Relaxed structures from a DFT study of an adlayer of atomic O on Mo/Si-terminated tetragonal MoSi2(110)

They can include metastable forms and reference structures, such as a clean host or a free molecule. Learned potentials proposed many of the starting structures, and made any amorphous part.

A slab (Mo28O17Si56), relaxed in rev-vdW-DF2 with the first 42 atoms held:
101
Lattice="12.0174 0 0 -6.0044 10.4182 0 0 0 22.5" pbc="T T F"
Si 10.746 0.245 6
Mo 8.155 0.744 6
Si 5.564 1.243 6
Si 3.021 1.733 6
Mo 0.43 2.232 6
Si 9.857 2.732 6
Si 7.314 3.222 6
Mo 4.723 3.721 6
Si 2.132 4.22 6
Si -0.411 4.71 6
Mo -3.002 5.209 6
Si 6.424 5.708 6
Si 3.881 6.198 6
Mo 1.29 6.697 6
Si -1.301 7.197 6
Si -3.844 7.686 6
Mo 5.583 8.186 6
Si 2.992 8.685 6
Si 0.449 9.175 6
Mo -2.142 9.674 6
Si -4.733 10.173 6
Mo 0 0 8.274
Si 9.426 0.499 8.274
Si 6.884 0.989 8.274
Mo 4.293 1.488 8.274
Si 1.702 1.988 8.274
Si -0.841 2.477 8.274
Mo 8.585 2.977 8.274
Si 5.994 3.476 8.274
Si 3.451 3.966 8.274
Mo 0.86 4.465 8.274
Si -1.731 4.964 8.274
Si 7.744 5.454 8.274
Mo 5.153 5.953 8.274
Si 2.562 6.452 8.274
Si 0.019 6.942 8.274
Mo -2.572 7.441 8.274
Si 6.854 7.941 8.274
Si 4.312 8.431 8.274
Mo 1.721 8.93 8.274
Si -0.871 9.429 8.274
Si -3.413 9.919 8.274
Si 10.708 0.275 10.467
Mo 8.169 0.751 10.455
Mo 0.432 2.236 10.515
Si 9.843 2.739 10.494
Si 2.158 4.172 10.536
Si -0.432 4.698 10.502
Si 6.46 5.698 10.486
Si 3.841 6.226 10.516
Si -1.216 7.232 10.512
Si -3.901 7.735 10.482
Si 3 8.691 10.536
Si 5.596 1.23 10.578
Si 3.008 1.713 10.637
Si 7.299 3.178 10.571
Mo -3.007 5.236 10.572
Mo 5.607 8.178 10.624
Si 0.457 9.22 10.622
Mo -2.173 9.655 10.632
Si -4.743 10.195 10.584
Mo 4.694 3.743 10.668
Mo 1.293 6.696 10.659
Mo 5.144 5.731 12.509
Mo -2.629 7.12 12.454
Mo 8.601 2.878 12.642
Mo 0.8 4.247 12.563
Mo 5.823 10.402 12.614
Si 9.388 0.4 12.728
Mo 4.382 1.372 12.713
Si -0.925 2.387 12.748
Mo 1.765 8.883 12.682
Si -1.761 4.756 12.929
Si 7.691 5.237 12.919
Si 4.223 8.481 12.892
Si 2.502 6.477 13.042
Si 0 6.81 13.043
Si -3.295 9.937 13.028
Si 1.658 2.037 13.146
Si 6.088 3.34 13.102
Si 6.678 7.9 13.05
Si 3.556 3.884 13.165
Si -0.799 9.53 13.267
Si 6.943 0.965 13.423
O -3.865 8.464 13.623
O -1.066 7.929 13.717
O 1.499 0.469 13.772
O 2.421 4.965 13.797
O 6.723 6.396 13.799
O 3.935 7.006 13.774
O -0.445 5.401 13.873
O 3.047 2.509 14.023
O 0.296 2.692 14.014
O -2.951 5.546 13.967
O 1.339 7.249 14.031
O 5.591 8.779 14.014
O 8.521 1.222 14.064
O 4.956 4.284 14.072
O 0.606 9.882 14.197
O -2.062 10.196 14.182
O 5.908 2.018 14.253

A slab (Mo28O17Si56), relaxed in rev-vdW-DF2 with the first 42 atoms held:
101
Lattice="12.0174 0 0 -6.0044 10.4182 0 0 0 22.5" pbc="T T F"
Si 10.746 0.245 6
Mo 8.155 0.744 6
Si 5.564 1.243 6
Si 3.021 1.733 6
Mo 0.43 2.232 6
Si 9.857 2.732 6
Si 7.314 3.222 6
Mo 4.723 3.721 6
Si 2.132 4.22 6
Si -0.411 4.71 6
Mo -3.002 5.209 6
Si 6.424 5.708 6
Si 3.881 6.198 6
Mo 1.29 6.697 6
Si -1.301 7.197 6
Si -3.844 7.686 6
Mo 5.583 8.186 6
Si 2.992 8.685 6
Si 0.449 9.175 6
Mo -2.142 9.674 6
Si -4.733 10.173 6
Mo 0 0 8.274
Si 9.426 0.499 8.274
Si 6.884 0.989 8.274
Mo 4.293 1.488 8.274
Si 1.702 1.988 8.274
Si -0.841 2.477 8.274
Mo 8.585 2.977 8.274
Si 5.994 3.476 8.274
Si 3.451 3.966 8.274
Mo 0.86 4.465 8.274
Si -1.731 4.964 8.274
Si 7.744 5.454 8.274
Mo 5.153 5.953 8.274
Si 2.562 6.452 8.274
Si 0.019 6.942 8.274
Mo -2.572 7.441 8.274
Si 6.854 7.941 8.274
Si 4.312 8.431 8.274
Mo 1.721 8.93 8.274
Si -0.871 9.429 8.274
Si -3.413 9.919 8.274
Si 10.711 0.28 10.53
Si 5.651 1.27 10.479
Si 2.949 1.8 10.492
Si -0.426 4.731 10.461
Mo -2.998 5.226 10.451
Si 6.45 5.706 10.549
Mo 1.288 6.707 10.475
Si -1.289 7.204 10.486
Si 3.024 8.639 10.543
Si 0.426 9.159 10.526
Si -4.68 10.162 10.503
Mo 0.438 2.224 10.642
Si 9.855 2.735 10.568
Si 7.319 3.243 10.569
Mo 4.707 3.711 10.605
Si 2.126 4.25 10.596
Si 3.83 6.196 10.591
Si -3.848 7.65 10.624
Mo -2.149 9.696 10.639
Mo 8.163 0.749 10.687
Mo 5.581 8.219 10.748
Mo 4.25 1.199 12.428
Mo 6.029 10.162 12.533
Mo 0.713 4.476 12.634
Si -1.687 4.921 12.643
Mo 5.153 5.863 12.626
Mo -2.503 7.263 12.648
Mo 1.678 8.712 12.565
Mo 8.603 3.073 12.669
Si -0.046 6.87 12.756
Si -0.93 2.566 12.938
Si 6.093 3.507 12.936
Si 7.737 5.401 12.881
Si -0.903 9.216 12.995
Si 9.362 0.578 13.089
Si 6.941 0.938 13.094
Si 1.542 1.989 13.066
Si 3.594 4.024 13.083
Si 2.543 6.486 13.2
Si 4.342 8.322 13.196
Si -3.413 9.82 13.157
Si 6.889 7.861 13.268
O 3.034 2.536 13.63
O 10.841 1.034 13.745
O 5.781 1.976 13.701
O 3.262 9.47 13.81
O 0.461 9.904 13.832
O 1.539 0.52 13.888
O 2.368 4.922 13.867
O -2.823 5.309 13.946
O 0.442 2.861 14.037
O 6.771 6.332 13.999
O 1.164 7.163 14.028
O -3.721 8.404 14.046
O -1.97 10.184 14.007
O 8.249 1.372 14.102
O 4.972 4.234 14.067
O 3.898 6.962 14.119
O 5.717 8.737 14.144

A slab (Mo28O17Si56), relaxed in rev-vdW-DF2 with the first 42 atoms held:
101
Lattice="12.0174 0 0 -6.0044 10.4182 0 0 0 22.5" pbc="T T F"
Si 10.746 0.245 6
Mo 8.155 0.744 6
Si 5.564 1.243 6
Si 3.021 1.733 6
Mo 0.43 2.232 6
Si 9.857 2.732 6
Si 7.314 3.222 6
Mo 4.723 3.721 6
Si 2.132 4.22 6
Si -0.411 4.71 6
Mo -3.002 5.209 6
Si 6.424 5.708 6
Si 3.881 6.198 6
Mo 1.29 6.697 6
Si -1.301 7.197 6
Si -3.844 7.686 6
Mo 5.583 8.186 6
Si 2.992 8.685 6
Si 0.449 9.175 6
Mo -2.142 9.674 6
Si -4.733 10.173 6
Mo 0 0 8.274
Si 9.426 0.499 8.274
Si 6.884 0.989 8.274
Mo 4.293 1.488 8.274
Si 1.702 1.988 8.274
Si -0.841 2.477 8.274
Mo 8.585 2.977 8.274
Si 5.994 3.476 8.274
Si 3.451 3.966 8.274
Mo 0.86 4.465 8.274
Si -1.731 4.964 8.274
Si 7.744 5.454 8.274
Mo 5.153 5.953 8.274
Si 2.562 6.452 8.274
Si 0.019 6.942 8.274
Mo -2.572 7.441 8.274
Si 6.854 7.941 8.274
Si 4.312 8.431 8.274
Mo 1.721 8.93 8.274
Si -0.871 9.429 8.274
Si -3.413 9.919 8.274
Mo -2.981 5.221 10.446
Mo 1.298 6.712 10.446
Si 10.69 0.292 10.515
Si 5.647 1.266 10.516
Si 2.971 1.795 10.495
Si -0.393 4.728 10.487
Si 6.462 5.705 10.529
Si 3.853 6.207 10.511
Si -1.286 7.193 10.521
Si -4.671 10.182 10.514
Mo 0.449 2.228 10.649
Si 9.858 2.747 10.585
Si 7.316 3.244 10.566
Mo 4.724 3.716 10.563
Si 2.131 4.236 10.571
Si -3.873 7.654 10.569
Si 3.007 8.643 10.577
Si 0.419 9.138 10.57
Mo 8.168 0.74 10.703
Mo 5.593 8.244 10.741
Mo -2.139 9.697 10.748
Mo 4.253 1.259 12.481
Mo 5.98 10.168 12.503
Mo 0.816 4.588 12.64
Mo 5.134 5.883 12.579
Mo -2.608 7.24 12.621
Mo 1.66 8.704 12.613
Mo 8.576 3.12 12.672
Si -1.673 4.96 12.671
Si -0.066 6.921 12.83
Si 5.996 3.547 12.944
Si 3.424 4.056 12.871
Si 7.694 5.43 12.876
Si 2.589 6.394 12.864
Si -0.928 2.617 12.952
Si 9.32 0.58 13.11
Si 6.911 1.044 13.129
Si 1.498 2.074 13.085
Si 6.814 7.821 13.237
Si 4.274 8.316 13.197
Si -0.888 9.337 13.203
Si -3.425 9.866 13.154
O 10.808 1.067 13.71
O 2.998 2.581 13.654
O 1.488 0.557 13.827
O 5.748 2.06 13.8
O -2.864 5.239 13.944
O 3.233 9.479 13.856
O 0.51 9.991 13.9
O 4.772 4.297 13.964
O 6.72 6.311 14.035
O 1.251 6.687 13.974
O 3.828 6.895 14.015
O -1.057 7.832 13.986
O -3.808 8.437 13.973
O 8.252 1.423 14.125
O 0.397 2.917 14.07
O 5.66 8.726 14.119
O -2.043 10.243 14.091

A slab (Mo28O21Si56), relaxed in rev-vdW-DF2 with the first 42 atoms held:
105
Lattice="12.0174 0 0 -6.0044 10.4182 0 0 0 22.5" pbc="T T F"
Si 10.746 0.245 6
Mo 8.155 0.744 6
Si 5.564 1.243 6
Si 3.021 1.733 6
Mo 0.43 2.232 6
Si 9.857 2.732 6
Si 7.314 3.222 6
Mo 4.723 3.721 6
Si 2.132 4.22 6
Si -0.411 4.71 6
Mo -3.002 5.209 6
Si 6.424 5.708 6
Si 3.881 6.198 6
Mo 1.29 6.697 6
Si -1.301 7.197 6
Si -3.844 7.686 6
Mo 5.583 8.186 6
Si 2.992 8.685 6
Si 0.449 9.175 6
Mo -2.142 9.674 6
Si -4.733 10.173 6
Mo 0 0 8.274
Si 9.426 0.499 8.274
Si 6.884 0.989 8.274
Mo 4.293 1.488 8.274
Si 1.702 1.988 8.274
Si -0.841 2.477 8.274
Mo 8.585 2.977 8.274
Si 5.994 3.476 8.274
Si 3.451 3.966 8.274
Mo 0.86 4.465 8.274
Si -1.731 4.964 8.274
Si 7.744 5.454 8.274
Mo 5.153 5.953 8.274
Si 2.562 6.452 8.274
Si 0.019 6.942 8.274
Mo -2.572 7.441 8.274
Si 6.854 7.941 8.274
Si 4.312 8.431 8.274
Mo 1.721 8.93 8.274
Si -0.871 9.429 8.274
Si -3.413 9.919 8.274
Si 10.715 0.256 10.515
Si 5.598 1.24 10.512
Si 2.99 1.742 10.514
Si 9.889 2.729 10.515
Si 7.283 3.232 10.516
Si 2.164 4.218 10.511
Si -0.444 4.72 10.512
Si 6.456 5.706 10.515
Si 3.851 6.21 10.515
Si -1.267 7.196 10.514
Si -3.873 7.698 10.515
Si 3.025 8.682 10.514
Si 0.418 9.184 10.515
Si -4.7 10.171 10.514
Mo 8.156 0.752 10.66
Mo 0.432 2.241 10.659
Mo 4.72 3.729 10.665
Mo -3.001 5.217 10.659
Mo 1.292 6.705 10.661
Mo 5.585 8.194 10.66
Mo -2.141 9.683 10.658
Mo 0.033 0.169 12.532
Mo 4.331 1.66 12.528
Mo 8.618 3.147 12.534
Mo 0.894 4.638 12.526
Mo 5.186 6.125 12.533
Mo -2.538 7.612 12.532
Mo 1.755 9.101 12.532
Si 9.404 0.516 13.117
Si 6.917 0.995 13.117
Si 1.675 2.001 13.11
Si -0.81 2.479 13.116
Si 5.976 3.492 13.12
Si 3.491 3.974 13.113
Si -1.756 4.981 13.116
Si 7.774 5.457 13.118
Si 2.537 6.473 13.117
Si 0.049 6.949 13.116
Si 6.83 7.958 13.118
Si 4.342 8.434 13.118
Si -0.894 9.443 13.117
Si -3.381 9.921 13.114
O 5.499 0.478 13.879
O 2.803 0.999 13.873
O 9.79 1.969 13.883
O 7.096 2.485 13.888
O 2.07 3.454 13.865
O -0.63 3.974 13.875
O 6.357 4.946 13.886
O 3.658 5.464 13.882
O -1.367 6.432 13.882
O 7.954 6.951 13.879
O 2.925 7.923 13.886
O 0.231 8.44 13.883
O -4.798 9.41 13.882
O 4.521 9.927 13.881
O 8.046 0.164 14.086
O 0.322 1.654 14.086
O 4.615 3.14 14.085
O 8.906 4.63 14.088
O 1.18 6.117 14.084
O 5.474 7.606 14.088
O -2.251 9.095 14.087

A slab (Mo28O21Si56), relaxed in rev-vdW-DF2 with the first 42 atoms held:
105
Lattice="12.0174 0 0 -6.0044 10.4182 0 0 0 22.5" pbc="T T F"
Si 10.746 0.245 6
Mo 8.155 0.744 6
Si 5.564 1.243 6
Si 3.021 1.733 6
Mo 0.43 2.232 6
Si 9.857 2.732 6
Si 7.314 3.222 6
Mo 4.723 3.721 6
Si 2.132 4.22 6
Si -0.411 4.71 6
Mo -3.002 5.209 6
Si 6.424 5.708 6
Si 3.881 6.198 6
Mo 1.29 6.697 6
Si -1.301 7.197 6
Si -3.844 7.686 6
Mo 5.583 8.186 6
Si 2.992 8.685 6
Si 0.449 9.175 6
Mo -2.142 9.674 6
Si -4.733 10.173 6
Mo 0 0 8.274
Si 9.426 0.499 8.274
Si 6.884 0.989 8.274
Mo 4.293 1.488 8.274
Si 1.702 1.988 8.274
Si -0.841 2.477 8.274
Mo 8.585 2.977 8.274
Si 5.994 3.476 8.274
Si 3.451 3.966 8.274
Mo 0.86 4.465 8.274
Si -1.731 4.964 8.274
Si 7.744 5.454 8.274
Mo 5.153 5.953 8.274
Si 2.562 6.452 8.274
Si 0.019 6.942 8.274
Mo -2.572 7.441 8.274
Si 6.854 7.941 8.274
Si 4.312 8.431 8.274
Mo 1.721 8.93 8.274
Si -0.871 9.429 8.274
Si -3.413 9.919 8.274
Si 3.017 1.774 10.449
Mo 5.585 8.211 10.441
Mo -2.155 9.646 10.449
Si 5.61 1.217 10.502
Mo 4.781 3.68 10.496
Mo 8.968 5.242 10.491
Si 3.877 6.214 10.515
Mo 1.295 6.684 10.474
Si -3.887 7.67 10.482
Si -4.694 10.148 10.485
Si 10.784 0.224 10.606
Mo 0.461 2.221 10.599
Si 9.89 2.796 10.556
Si 7.308 3.221 10.581
Si 2.206 4.233 10.633
Si 6.414 5.714 10.587
Si 2.988 8.668 10.603
Si 0.394 9.11 10.569
Si -0.424 4.756 10.687
Si -1.32 7.19 10.664
Mo 8.166 0.757 10.761
Mo 4.087 0.897 12.495
Si 2.565 6.26 12.623
Mo 8.76 3.119 12.737
Mo 4.912 6.002 12.743
Mo -2.854 8.117 12.708
Mo 1.575 8.825 12.73
Si 2.064 2.224 12.814
Si -0.869 2.574 12.786
Mo 1.005 4.477 12.816
Si 6.239 8.017 12.779
Si 5.585 3.539 12.863
Si 8.059 5.535 12.856
Mo -5.206 10.378 12.871
Si 9.505 0.646 13.09
Si 7.049 1.02 13.13
Si -0.465 7.506 13.274
O 7.353 6.973 13.414
O 6.954 4.369 13.47
O 11.092 1.006 13.555
O 5.784 2.026 13.564
O -2.606 6.158 13.737
O -0.262 5.89 13.78
O -3.773 9.342 13.829
O 3.321 9.536 13.786
O 2.398 7.439 13.889
O 4.535 4.246 14.005
Si -1.568 4.788 13.963
Si 4.127 8.055 14.037
O 0.425 10.123 14.025
O 8.36 1.405 14.127
O -0.345 3.512 14.131
O 5.667 8.921 14.1
O 1.511 1.297 14.396
Si -1.237 9.762 14.446
Si 3.026 3.864 14.544
O 9.253 3.897 14.609
O 4.666 6.694 14.729
O 1.899 4.936 14.801
O -0.988 8.169 14.781
Si 3.154 1.188 14.851
O 3.288 2.655 15.616
O 4.01 0.069 15.751

A slab (Mo28O21Si56), relaxed in rev-vdW-DF2 with the first 42 atoms held:
105
Lattice="12.0174 0 0 -6.0044 10.4182 0 0 0 22.5" pbc="T T F"
Si 10.746 0.245 6
Mo 8.155 0.744 6
Si 5.564 1.243 6
Si 3.021 1.733 6
Mo 0.43 2.232 6
Si 9.857 2.732 6
Si 7.314 3.222 6
Mo 4.723 3.721 6
Si 2.132 4.22 6
Si -0.411 4.71 6
Mo -3.002 5.209 6
Si 6.424 5.708 6
Si 3.881 6.198 6
Mo 1.29 6.697 6
Si -1.301 7.197 6
Si -3.844 7.686 6
Mo 5.583 8.186 6
Si 2.992 8.685 6
Si 0.449 9.175 6
Mo -2.142 9.674 6
Si -4.733 10.173 6
Mo 0 0 8.274
Si 9.426 0.499 8.274
Si 6.884 0.989 8.274
Mo 4.293 1.488 8.274
Si 1.702 1.988 8.274
Si -0.841 2.477 8.274
Mo 8.585 2.977 8.274
Si 5.994 3.476 8.274
Si 3.451 3.966 8.274
Mo 0.86 4.465 8.274
Si -1.731 4.964 8.274
Si 7.744 5.454 8.274
Mo 5.153 5.953 8.274
Si 2.562 6.452 8.274
Si 0.019 6.942 8.274
Mo -2.572 7.441 8.274
Si 6.854 7.941 8.274
Si 4.312 8.431 8.274
Mo 1.721 8.93 8.274
Si -0.871 9.429 8.274
Si -3.413 9.919 8.274
Mo -2.108 9.693 10.415
Si 5.619 1.193 10.483
Si 3.06 1.726 10.476
Si 9.854 2.805 10.544
Mo 4.783 3.701 10.494
Mo 8.965 5.277 10.523
Si 3.872 6.215 10.532
Mo 1.281 6.656 10.472
Si -3.857 7.761 10.502
Mo 5.581 8.192 10.458
Si 0.392 9.096 10.529
Si -4.678 10.2 10.488
Mo 0.405 2.231 10.569
Si 7.303 3.246 10.573
Si 2.19 4.202 10.581
Si 6.414 5.733 10.602
Si 2.979 8.65 10.583
Si 10.741 0.173 10.661
Mo 8.167 0.748 10.711
Si -0.449 4.748 10.679
Si -1.318 7.22 10.705
Mo 4.264 1.287 12.562
Si 1.869 2.002 12.592
Si 2.533 6.148 12.61
Mo 8.703 3.056 12.731
Mo 1.558 8.744 12.695
Mo -5.743 10.349 12.731
Si -0.958 2.463 12.76
Si 5.63 3.603 12.847
Mo 1 4.339 12.786
Mo 4.876 5.953 12.783
Mo -2.781 7.857 12.795
Si 6.182 7.934 12.835
Si 6.993 0.997 12.936
Si 8.067 5.502 12.863
Si 9.369 0.491 13.094
Si -0.37 7.3 13.303
O 7.431 7.004 13.43
O -3.943 9.432 13.399
O 6.959 4.429 13.529
O 5.918 2.121 13.554
O 0.057 10.141 13.554
O 10.829 1.011 13.712
O -0.247 5.702 13.83
O -2.613 6.021 13.85
O 2.314 7.312 13.879
O 3.194 9.43 13.894
O 4.532 4.196 14.01
Si -1.584 4.626 13.998
O 8.219 1.292 14.061
O -0.358 3.366 14.068
Si 4.035 7.958 14.088
O 5.563 8.846 14.143
O 1.249 1.157 14.162
Si 3.047 3.49 14.232
Si 2.769 0.419 14.283
Si -1.256 9.284 14.286
O 9.26 3.713 14.645
O 3.482 1.989 14.795
O 1.921 4.451 14.798
O 4.591 6.609 14.777
O -0.4 8.026 14.893
O -2.299 9.956 15.377
